Relaxed structures: amorphous Al40Hf36Si24 oxynitride with 48% N

A learned potential made each cell by melting and quenching, and DFT then relaxed it at 0 K.

A cell of the glass, with its volume free (Al17Hf15N29O32Si10), relaxed in r2SCAN+rVV10:
103
Lattice="10.6368 0 0 0 10.6368 0 0 0 10.6368" pbc="T T T"
Al 8.508 4.755 0.035
O 3.083 9.291 0.104
N 9.896 3.348 0.288
N 2.547 5.027 0.316
N 0.978 7.794 0.338
O 6.888 7.868 0.4
Al 3.697 0.235 0.557
Hf 3.02 7.33 0.685
O 9.612 9.632 0.65
Al 6.648 0.913 0.816
Al 5.928 6.615 1.251
N 7.154 5.006 1.489
Hf 8.085 8.667 1.7
O 6.76 2.276 1.847
O 9.359 6.87 1.85
Al 10.109 2.654 1.952
O 6.595 10.181 1.958
Al 3.341 4.836 2.054
O 1.119 10.229 2.07
N 4.283 6.476 2.212
N 3.941 0.134 2.367
Hf 0.336 8.057 2.358
Si 6.284 3.775 2.474
O 1.007 2.04 2.584
O 9.077 1.396 2.666
N 4.601 3.69 2.802
Al 8.204 5.972 2.833
N 2.437 8.271 2.774
Si 2.538 9.97 2.948
N 7.013 7.395 2.988
Si 5.365 10.262 3.147
O 10.031 3.946 3.197
O 1.885 4.898 3.173
N 9.599 9.287 3.342
Al 7.514 1.748 3.533
Al 3.764 7.463 3.699
Al 1.173 3.309 3.766
Hf 10.593 0.397 3.937
N 7.119 3.562 3.991
O 6.26 0.618 4.13
N 4.969 8.9 4.083
O 0.355 7.103 4.246
O 2.158 0.004 4.405
Si 6.39 7.974 4.445
O 8.466 5.644 4.544
Al 4.201 3.309 4.592
Al 1.444 5.803 4.669
O 0.165 2.292 5.033
O 2.473 3.316 5.029
Hf 9.101 3.581 4.985
O 8.453 1.529 5.099
Hf 9.566 8.238 5.181
O 7.555 8.913 5.174
Al 6.848 5.079 5.304
N 3.025 6.539 5.305
N 5.945 6.711 5.427
O 4.988 4.528 5.622
O 0.319 4.791 5.749
O 4.531 1.995 5.763
N 10.413 9.932 5.901
Si 4.52 6.07 6.015
Hf 7.384 0.118 6.114
Hf 3.538 10.568 6.222
O 5.519 10.175 6.583
N 7.874 4.374 6.743
Hf 1.243 2.886 6.765
N 2.428 8.993 6.792
N 9.156 7.265 6.961
Si 0.984 9.906 7.144
Al 2.467 7.205 7.176
N 1.651 0.895 7.276
Si 5.069 2.213 7.321
N 6.797 1.795 7.495
Hf 9.735 5.396 7.492
N 4.198 6.486 7.668
Si 6.971 3.525 7.926
N 10.272 3.282 7.998
Si 8.129 8.023 8.049
N 7.824 9.743 7.96
N 4.177 1.001 8.093
N 5.269 3.716 8.162
N 1.256 6.217 8.269
O 6.833 7.054 8.294
N 2.371 3.416 8.523
O 0.629 9.144 8.619
Hf 5.911 10.562 8.712
Al 2.603 1.576 8.78
Si 5.314 7.279 8.829
O 5.037 8.855 8.932
Hf 3.817 4.888 9.087
Hf 9.236 2.24 9.358
O 7.651 3.664 9.438
Al 0.067 7.329 9.399
O 9.049 8.172 9.418
O 10.256 0.567 9.483
N 9.709 5.669 9.569
Al 8.922 9.965 9.58
Hf 0.904 4.479 9.758
O 7.708 0.628 10.1
N 4.801 6.44 10.216
O 2.287 0.999 10.405
O 5.204 0.757 10.525
Hf 0.983 9.918 10.563

A cell of the glass, with its volume free (Al16Hf14N28O30Si10), relaxed in r2SCAN+rVV10:
98
Lattice="10.5268 0 0 0 10.5268 0 0 0 10.5268" pbc="T T T"
O 7.07 8.207 0.024
N 9.553 10.286 0.239
N 1.368 1.444 0.281
Hf 2.834 0.067 0.418
O 8.349 2.983 0.411
Si 8.916 4.543 0.491
O 10.036 7.693 0.922
N 0.003 4.463 0.99
O 6.938 0.491 1.135
Al 1.216 8.296 1.051
O 5.98 2.828 1.188
Hf 8.519 8.974 1.431
O 4.189 1.119 1.51
Hf 5.963 7.217 1.471
Hf 4.007 3.218 1.622
Hf 0.192 0.73 1.72
N 7.961 5.319 1.718
N 4.676 8.831 1.752
O 2.234 4.061 2.043
Al 5.403 10.487 2.043
Al 6.775 4.031 2.119
N 1.663 9.839 2.118
N 1.807 7.024 2.197
N 5.192 5.049 2.261
Si 0.623 3.969 2.486
Al 7.63 1.076 2.75
N 7.251 7.873 2.796
N 0.258 2.398 2.976
Hf 3.127 8.4 3.025
N 8.945 10.364 2.985
O 7.577 2.797 3.357
Si 0.778 6.743 3.482
O 9.851 7.654 3.543
O 6.095 0.589 3.582
Hf 8.316 6.223 3.566
N 0.137 5.164 3.681
Si 4.88 5.338 3.908
O 2.808 1.409 3.981
O 3.95 6.664 4.028
O 4.332 3.985 4.624
O 6.332 5.74 4.582
Hf 0.829 1.685 4.809
O 1.541 7.377 4.769
Hf 8.921 9.169 4.756
N 3.749 9.224 4.865
Si 3.324 0.292 5.02
Si 8.035 3.099 4.957
O 8.433 4.665 4.973
Al 10.304 4.289 5.312
Al 6.107 0.886 5.361
O 10.193 0.054 5.508
N 9.534 2.518 5.478
O 8.12 7.208 5.538
Al 3.527 2.961 5.793
N 1.647 3.302 5.774
O 7.526 10.355 5.756
Hf 3.171 7.397 5.907
N 4.419 1.123 6.049
N 6.882 2.441 6.026
O 2.03 0.255 6.111
Al 6.617 6.357 6.313
O 10.184 8.406 6.346
O 4.963 6.775 6.613
Hf 8.822 1.104 6.933
N 10.286 5.188 6.919
Al 0.861 9.633 6.855
O 2.746 5.67 6.952
Al 1.499 4.468 7.226
Hf 9.276 6.956 7.309
O 6.287 4.771 7.431
O 3.93 3.57 7.549
N 2.413 8.538 7.546
Hf 3.821 10.201 7.625
Si 6.825 3.171 7.662
Al 4.408 5.467 7.764
O 7.307 7.286 7.818
N 0.095 0.313 8.148
N 8.436 2.786 8.107
Al 9.691 4.078 8.367
O 5.381 9.462 8.429
O 8.118 10.023 8.449
N 0.945 3.436 8.704
Al 6.885 8.695 8.805
N 3.191 1.167 8.856
N 5.9 2.353 8.898
Si 4.184 2.615 8.939
O 9.827 8.184 8.923
Al 1.261 1.618 8.999
O 3.994 6.606 9.109
Si 2.571 7.505 9.069
Si 9.623 9.868 9.174
N 9.039 5.398 9.511
N 1.378 6.31 9.471
Al 10.206 6.724 10.002
N 3.648 3.59 10.235
N 2.342 8.76 10.186
Hf 1.708 4.483 10.355
Al 6.931 2.039 10.452

A cell of the glass, with its volume free (Al16Hf15N28O30Si9), relaxed in r2SCAN+rVV10:
98
Lattice="10.4288 0 0 0 10.4288 0 0 0 10.4288" pbc="T T T"
Hf 1.094 1.727 0.092
O 9.255 5.06 0.124
Al 4.768 0.538 0.304
N 1.193 3.744 0.283
N 3.65 9.463 0.664
N 6.266 9.686 0.65
Al 7.682 5.156 0.787
N 9.346 8.494 0.807
O 8.381 0.819 0.94
O 1.086 10.09 1.044
Al 5.091 8.304 1.059
N 1.139 6.321 1.171
Al 0.058 4.795 1.275
N 5.549 1.863 1.397
Hf 2.777 4.883 1.513
N 5.027 4.907 1.62
N 7.5 3.573 1.777
Si 2.498 9.852 1.842
O 0.19 1.717 1.911
N 7.426 6.588 1.899
Si 5.823 3.389 2.053
Si 8.558 7.817 2.238
Hf 9.827 10.288 2.339
Hf 6.904 0.457 2.404
O 4.911 7.732 2.749
O 10.114 4.063 2.838
Al 5.875 6.232 2.762
Al 1.173 7.159 2.779
N 2.681 0.661 2.947
N 2.552 3.496 2.959
O 2.175 8.655 3.007
Al 0.905 2.72 3.126
N 7.887 9.19 3.153
Al 8.504 3.363 3.348
N 9.94 7.642 3.281
N 2.518 6.084 3.438
O 5.499 3.159 3.637
N 8.531 1.52 3.722
O 5.462 0.52 3.876
Hf 3.758 2.023 4.008
Al 1.987 10.188 4.439
O 5.533 5.901 4.471
Hf 3.706 7.363 4.519
N 0.103 10.293 4.465
N 7.893 4.293 4.804
O 0.936 2.802 4.904
Hf 1.88 4.766 4.887
Si 9.198 0.805 5.148
Hf 9.368 8.456 5.105
Hf 6.313 9.775 5.225
O 0.013 5.53 5.268
Hf 5.91 3.952 5.446
O 2.903 8.973 5.512
N 2.928 0.959 5.615
N 3.721 3.657 5.604
Si 8.884 5.312 5.71
O 5.4 8.095 5.665
N 8.157 10.061 5.833
N 8.143 6.938 5.875
Al 6.335 6.675 5.992
O 2.976 6.208 6.076
O 9.722 1.565 6.614
O 5.19 0.263 6.663
Hf 1.602 2.123 6.728
Si 3.367 10.09 6.779
O 10.28 8.298 6.984
O 6.578 2.89 7.092
N 5.68 5.346 7.069
O 1.437 4.273 7.272
Hf 3.577 4.728 7.354
O 1.825 0.066 7.518
N 8.788 5.028 7.458
Al 6.165 1.28 7.744
Al 9.093 7.004 7.727
O 3.243 2.566 7.918
Al 7.073 4.492 8.008
O 3.831 9.137 8.05
Al 0.718 9.302 8.155
Si 9.295 1.379 8.281
N 7.689 0.775 8.622
O 0.522 2.163 8.586
O 7.945 7.914 8.691
Hf 10.361 4.401 8.774
O 10.413 6.469 8.887
O 9.992 10.398 9.017
O 8.844 2.869 9.104
N 5.333 1.707 9.306
Si 3.915 2.651 9.379
O 1.555 8.362 9.417
Al 3.35 8.352 9.533
N 3.834 4.347 9.627
N 6.598 4.611 9.797
Hf 7.986 9.452 9.871
N 4.521 6.986 10.246
Hf 7.201 2.268 10.275
Si 5.075 5.349 10.258
O 3.088 1.654 10.427
Al 0.309 7.419 10.372

A cell of the glass, with its volume free (Al16Hf14N28O30Si10), relaxed in r2SCAN+rVV10:
98
Lattice="10.5021 0 0 0 10.5021 0 0 0 10.5021" pbc="T T T"
N 5.469 1.472 0.221
O 0.129 5.437 0.155
Si 2.645 9.017 0.245
Si 1.6 4.466 0.304
O 9.614 8.618 0.363
N 7.145 9.144 0.352
N 7.852 4.238 0.815
N 1.681 7.838 1.021
O 3.892 9.622 1.202
N 4.939 6.421 1.364
O 10.133 2.813 1.506
Hf 8.451 10.351 1.478
N 7.698 1.754 1.742
Al 0.289 8.803 1.719
Si 5.986 1.87 1.819
Si 8.577 3.198 1.943
N 2.143 4.556 1.902
N 10.425 0.025 1.985
N 2.891 1.629 1.951
Hf 6.56 5.285 2.09
Al 3.465 3.354 2.409
N 5.354 3.321 2.464
Al 3.903 0.218 2.567
Hf 0.934 1.521 2.776
Hf 1.507 6.356 2.846
O 7.853 6.593 2.8
O 5.619 0.581 2.851
Si 4.62 6.888 3.041
O 10.474 7.694 3.016
O 8.093 9.379 3.227
O 8.416 3.862 3.402
N 3.051 7.149 3.718
N 5.414 5.527 3.889
N 5.42 8.169 3.945
O 3.31 3.518 4.181
Hf 8.809 7.647 4.193
O 3.551 10.14 4.176
O 0.428 2.802 4.388
Al 5.109 3.765 4.431
Hf 6.519 9.9 4.447
N 1.051 0.411 4.542
N 0.552 5.37 4.587
Al 1.725 3.943 4.836
Al 9.146 4.455 4.895
Al 3.784 8.374 4.999
Si 2.474 0.176 5.333
O 5.945 2.586 5.38
Hf 6.169 6.642 5.448
N 8.172 5.944 5.52
N 8.212 0.554 5.588
Hf 10.149 1.24 5.831
N 7.445 8.362 5.804
N 10.315 7.703 5.936
Si 0.615 6.154 6.116
O 2.591 9.232 6.127
O 5.433 10.413 6.121
Al 7.382 2.115 6.222
N 8.918 3.157 6.249
O 3.045 1.37 6.342
O 4.438 7.298 6.298
O 2.453 4.351 6.453
O 5.102 4.816 6.517
O 2.028 6.776 6.677
Al 3.552 5.893 6.905
Al 1.192 8.507 6.941
Hf 8.873 7.106 7.241
O 0.412 10.345 7.194
Al 4.809 1.184 7.321
O 0.657 2.606 7.32
Hf 7.266 9.87 7.265
Al 2.448 2.826 7.352
N 10.253 5.368 7.377
Si 9.861 3.723 7.56
N 6.746 1.403 7.911
Si 5.066 4.194 8.094
N 4.051 2.83 8.26
O 6.001 8.777 8.371
N 8.686 8.953 8.43
O 4.397 5.642 8.636
O 4.153 0.288 8.746
N 0.796 8.051 8.68
O 6.469 4.028 8.847
N 9.235 3.469 9.134
Hf 0.073 9.897 9.106
O 8.323 6.631 9.512
Hf 7.24 2.344 9.624
O 3.738 8.147 9.805
Si 8.245 8.267 9.926
O 9.303 0.937 9.992
N 1.609 2.958 10.022
O 2.411 5.697 10.011
Al 1.047 6.902 9.988
Hf 5.34 9.617 9.954
Al 8.919 5.04 10.091
N 1.875 10.402 10.131
Hf 3.244 1.528 10.151
Al 10.336 2.395 10.21
Al 4.054 6.44 10.232

A cell of the glass, with its volume free (Al17Hf15N29O32Si10), relaxed in r2SCAN+rVV10:
103
Lattice="10.5996 0 0 0 10.5996 0 0 0 10.5996" pbc="T T T"
N 5.094 0.279 0.059
N 1.849 3.553 0.131
O 8.808 4.563 0.062
Hf 1.237 1.425 0.237
Hf 7.501 9.409 0.344
N 0.862 6.757 0.48
Al 7.131 4.601 0.647
Hf 0.123 4.745 0.737
O 6.701 2.911 1.046
O 9.331 9.081 1.299
N 3.494 8.855 1.37
O 2.862 1.352 1.571
Al 4.054 0.029 1.719
N 4.132 4.154 1.684
O 6.917 8.309 2.005
O 7.478 0.43 2.119
O 10.503 0.967 2.078
Al 2.746 3.058 2.161
O 7.123 5.382 2.257
Al 0.638 7.225 2.335
Al 7.326 2.174 2.484
O 8.885 3.084 2.603
N 0.93 3.48 2.614
N 10.187 5.74 2.708
Al 3.507 7.579 2.707
Al 9.913 9.884 2.767
O 5.022 6.627 2.926
Si 10.293 2.303 3.017
O 2.121 6.243 2.965
Si 6.628 7.109 3.106
O 5.099 10.516 3.136
N 0.741 8.804 3.211
Hf 4.935 4.457 3.46
Si 0.964 5.029 3.479
Al 8.555 5.064 3.482
Al 6.854 10.004 3.506
N 6.246 2.877 3.771
O 3.256 3.256 3.951
O 3.299 8.497 4.229
N 8.703 9.632 4.196
N 2.401 0.327 4.277
N 7.718 6.516 4.33
O 6.243 8.416 4.341
Si 1.782 9.365 4.437
N 10.207 1.766 4.624
Al 4.094 10.32 4.573
Al 2.75 1.928 5.044
O 9.127 4.274 4.991
N 0.983 4.867 5.119
Al 8.088 8.131 5.128
Si 5.942 2.079 5.216
O 4.348 5.609 5.219
N 6.815 0.541 5.264
O 4.421 1.42 5.425
Al 0.092 3.232 5.61
Hf 9.064 0.492 5.66
Hf 5.021 7.384 5.986
N 1.4 9.142 6.099
O 4.679 9.539 6.078
O 1.765 2.63 6.348
Hf 2.618 5.435 6.33
O 5.972 3.217 6.383
Hf 9.747 5.608 6.38
N 9.198 7.642 6.6
Si 6.074 10.248 6.58
O 6.959 8.823 6.749
N 3.278 7.34 7.02
O 8.332 1.627 7.071
O 0.89 6.188 7.19
Al 10.579 8.723 7.154
O 10.19 3.67 7.263
Si 2.43 8.763 7.434
O 9.94 10.381 7.537
N 5.835 6.375 7.679
N 5.852 0.626 7.92
O 8.354 5.348 7.975
Hf 6.043 4.113 8.113
Hf 7.72 7.351 8.098
N 2.893 4.674 8.224
Si 7.384 1.328 8.331
Hf 1.391 3.151 8.391
O 3.413 9.768 8.398
N 1.16 8.296 8.588
Al 4.152 1 8.815
Al 9.147 3.794 8.949
O 2.405 1.468 9.039
N 7.377 2.882 9.044
Si 9.804 0.581 9.104
Hf 1.733 6.332 9.055
N 4.734 2.767 9.308
O 0.253 4.88 9.262
Si 5.389 6.631 9.348
N 10.282 2.222 9.43
N 8.131 0.285 9.505
O 8.756 8.1 9.63
N 6.141 8.125 9.75
O 3.772 6.823 9.789
N 5.865 5.202 10.068
Hf 4.275 8.991 10.137
N 0.354 10.417 10.09
Hf 3.803 4.27 10.301
Hf 10.568 8.487 10.341
Al 6.019 1.979 10.372

A cell of the glass, with its volume free (Al16Hf15N28O30Si9), relaxed in r2SCAN+rVV10:
98
Lattice="10.4591 0 0 0 10.4591 0 0 0 10.4591" pbc="T T T"
O 7.778 3.673 0.214
N 0.408 5.993 0.221
Al 2.718 9.859 0.335
N 6.214 6.637 0.618
Si 10.06 10.357 0.603
O 1.751 3.266 0.762
N 3.019 6.308 0.908
N 1.218 0.442 1.024
Al 7.149 5.118 1.086
N 8.654 0.723 1.215
O 5.956 1.304 1.24
Al 1.617 4.939 1.173
Si 6.906 8.026 1.306
O 10.188 8.912 1.541
O 3.427 1.582 1.642
Si 1.804 1.936 1.659
Hf 7.486 2.452 1.857
N 3.309 9.066 1.903
Hf 9.999 6.809 1.996
N 5.997 4.032 2.115
O 8.539 5.376 2.123
Si 3.19 7.338 2.344
O 8.165 7.769 2.352
N 6.209 9.108 2.354
Hf 4.756 0.046 2.502
O 0.857 5.03 2.715
Hf 1.364 9.49 2.967
Hf 8.439 9.824 3.012
O 1.499 2.113 3.243
N 1.647 7.445 3.199
N 4.463 6.725 3.338
O 8.366 3.356 3.611
Hf 5.176 4.824 3.737
N 10.151 10.312 3.838
O 4.667 1.659 3.905
Al 8.453 5.222 3.941
O 7.441 1.064 3.963
O 9.766 6.505 4.05
Al 0.995 5.97 4.183
Hf 6.066 7.879 4.229
Al 2.96 1.901 4.268
O 3.351 3.919 4.29
O 5.119 9.784 4.443
N 2.412 10.423 4.546
N 6.754 5.859 4.68
O 7.792 8.914 4.818
Si 8.068 2.405 4.924
Al 5.813 1.001 5.115
Hf 0.588 0.71 5.406
N 6.604 2.624 5.745
O 8.873 4.871 5.689
Si 2.678 3.957 5.797
N 1.265 5.008 5.834
N 9.495 2.254 5.879
Hf 3.603 9.409 5.928
N 2.292 2.302 6.003
O 5.216 7.904 6.132
O 10.321 9.33 6.327
Al 7.552 5.752 6.422
Al 8.569 8.95 6.395
Al 10.133 4.028 6.525
O 5.044 0.499 6.619
N 2.571 7.667 6.559
N 3.993 4.392 6.862
Hf 4.141 6.554 7.139
O 7.874 7.423 7.136
Al 1.382 6.395 7.178
O 8.168 10.421 7.355
Al 9.33 1.353 7.546
Hf 5.743 3.19 7.471
N 0.64 1.027 7.642
Si 2.261 1.492 7.6
N 2.885 10.315 7.669
N 6.887 4.779 7.854
Hf 0.845 9.35 8.171
N 9.893 4.49 8.297
N 0.245 7.236 8.308
Al 4.77 0.111 8.372
N 2.5 5.681 8.55
Si 3.32 4.196 8.612
O 8.289 2.147 8.691
N 3.042 2.518 8.706
O 6.135 9.421 8.673
O 5.785 1.634 8.924
O 4.884 7.012 8.931
Al 8.26 3.931 8.958
Hf 6.873 7.46 8.984
Si 9.961 5.968 9.178
Hf 7.684 0.188 9.441
N 9.733 10.05 9.444
O 8.412 6.203 9.708
N 4.594 4.256 9.758
O 2.011 8.632 9.792
Al 1.838 6.881 9.858
O 4.05 0.217 10.043
Al 4.602 5.973 10.444
Hf 4.508 2.282 10.457
O 7.582 8.737 10.452
